Relaxed structures: In0.4375Ga0.5625As/In0.625Al0.3125Ga0.0625As0.6875P0.3125 on In0.375Al0.625As(001)

Each layer is strained to the substrate's lattice, and an alloy is one quasirandom cell.

Bulk In0.625Al0.3125Ga0.0625As0.6875P0.3125, strained in its (001) plane (In0.625Al0.3125Ga0.0625As0.6875P0.3125), relaxed in r2SCAN+rVV10:
{"group": "Pm", "cell": {"a": 8.235, "b": 8.235, "c": 11.782, "beta": 90.0}, "sites": [["Al", "1a", 0.7596, 0, 0.8206], ["Al", "2c", 0.9906, 0.2523, 0.0613], ["Al", "2c", 0.9956, 0.2451, 0.5617], ["As", "1a", 0.5143, 0, 0.7023], ["As", "1a", 0.9848, 0, 0.6822], ["As", "1a", 0.987, 0, 0.1782], ["As", "1b", 0.5006, 0.5, 0.1874], ["As", "1b", 0.9956, 0.5, 0.6721], ["As", "2c", 0.2381, 0.2499, 0.9467], ["As", "2c", 0.2388, 0.2494, 0.4439], ["As", "2c", 0.7621, 0.2383, 0.4344], ["Ga", "1a", 0.7526, 0, 0.3092], ["In", "1a", 0.2406, 0, 0.8132], ["In", "1a", 0.2481, 0, 0.3082], ["In", "1b", 0.2346, 0.5, 0.3072], ["In", "1b", 0.2464, 0.5, 0.8105], ["In", "1b", 0.7535, 0.5, 0.8165], ["In", "1b", 0.7609, 0.5, 0.3098], ["In", "2c", 0.5054, 0.2508, 0.566], ["In", "2c", 0.5104, 0.2409, 0.0621], ["P", "1a", 0.5139, 0, 0.1968], ["P", "1b", 0.503, 0.5, 0.6921], ["P", "1b", 0.994, 0.5, 0.1685], ["P", "2c", 0.7643, 0.239, 0.9364]]}

A superlattice of the two layers (7 Al, 41 As, 16 Ga, 25 In and 7 P atoms), relaxed in r2SCAN:
96
Lattice="8.235 0 0 0 8.235 0 0 0 35.2517" pbc="T T T"
Ga 4.146 4.136 0.755
In 8.211 4.143 0.761
Ga 4.169 8.199 0.826
In 8.189 8.201 0.822
As 2.167 4.217 2.188
As 2.154 8.13 2.234
As 6.07 4.104 2.283
As 6.084 0.002 2.367
In 2.107 2.075 3.693
Ga 6.117 2.081 3.714
Ga 6.125 6.144 3.686
Ga 2.116 6.155 3.674
As 0.002 6.09 4.991
As 8.129 2.154 5.107
As 4.121 6.169 5.128
As 4.216 2.057 5.244
Ga 4.142 4.151 6.548
Ga 8.193 4.161 6.521
In 8.201 8.202 6.55
Ga 4.155 8.195 6.556
As 2.059 4.123 7.854
As 2.169 0.003 7.96
As 6.157 4.225 7.969
As 6.067 8.135 8.073
In 2.133 2.098 9.504
In 6.12 2.093 9.508
In 2.12 6.146 9.503
Ga 6.119 6.151 9.501
As 8.131 6.16 10.87
As 0.01 2.079 10.986
As 4.227 6.146 11.089
As 4.127 2.092 11.208
In 8.196 4.159 12.533
Ga 4.154 8.203 12.497
In 8.208 8.2 12.473
Ga 4.164 4.156 12.578
As 2.154 8.138 13.909
As 6.09 0.003 14.002
As 2.147 4.228 13.976
As 6.094 4.122 14.107
In 2.091 2.044 15.425
Ga 6.136 2.017 15.435
Ga 2.099 6.207 15.406
Ga 6.142 6.225 15.426
As 0.007 6.278 16.753
As 4.115 6.276 16.832
As 4.222 1.977 16.943
As 8.126 1.973 16.864
In 8.159 4.162 18.313
Al 0.013 8.208 18.283
Al 4.102 8.21 18.335
In 4.19 4.163 18.371
P 2.045 0.007 19.57
As 6.188 8.123 19.691
As 2.042 4.096 19.816
P 6.191 4.229 19.924
In 6.183 2.038 21.236
Ga 6.182 6.194 21.243
In 2.051 6.279 21.209
In 2.051 1.936 21.262
As 4.202 6.279 22.7
As 8.148 6.28 22.71
As 4.133 1.966 22.842
As 8.219 1.966 22.854
Al 4.157 8.192 24.22
Al 8.194 8.192 24.224
In 0.007 4.171 24.275
In 4.109 4.17 24.272
As 2.056 8.194 25.52
As 6.178 8.101 25.639
P 2.056 4.142 25.762
As 6.178 4.236 25.882
In 2.05 2.023 27.153
In 6.182 1.973 27.186
In 2.05 6.206 27.227
Al 6.181 6.256 27.276
P 4.206 6.299 28.621
As 4.115 1.946 28.744
P 8.141 6.295 28.655
As 8.234 1.95 28.777
In 4.189 4.2 30.077
In 8.156 4.199 30.136
Al 4.094 8.15 30.104
Al 0.018 8.15 30.143
P 2.077 8.169 31.4
As 6.149 8.123 31.503
As 2.082 4.134 31.576
P 6.142 4.221 31.687
In 2.114 1.948 32.989
In 6.132 2.046 33.028
Ga 6.13 6.175 33.027
In 2.104 6.244 33.074
As 8.117 6.199 34.43
As 0.017 2.027 34.514
As 4.235 6.196 34.612
As 4.114 2.021 34.698
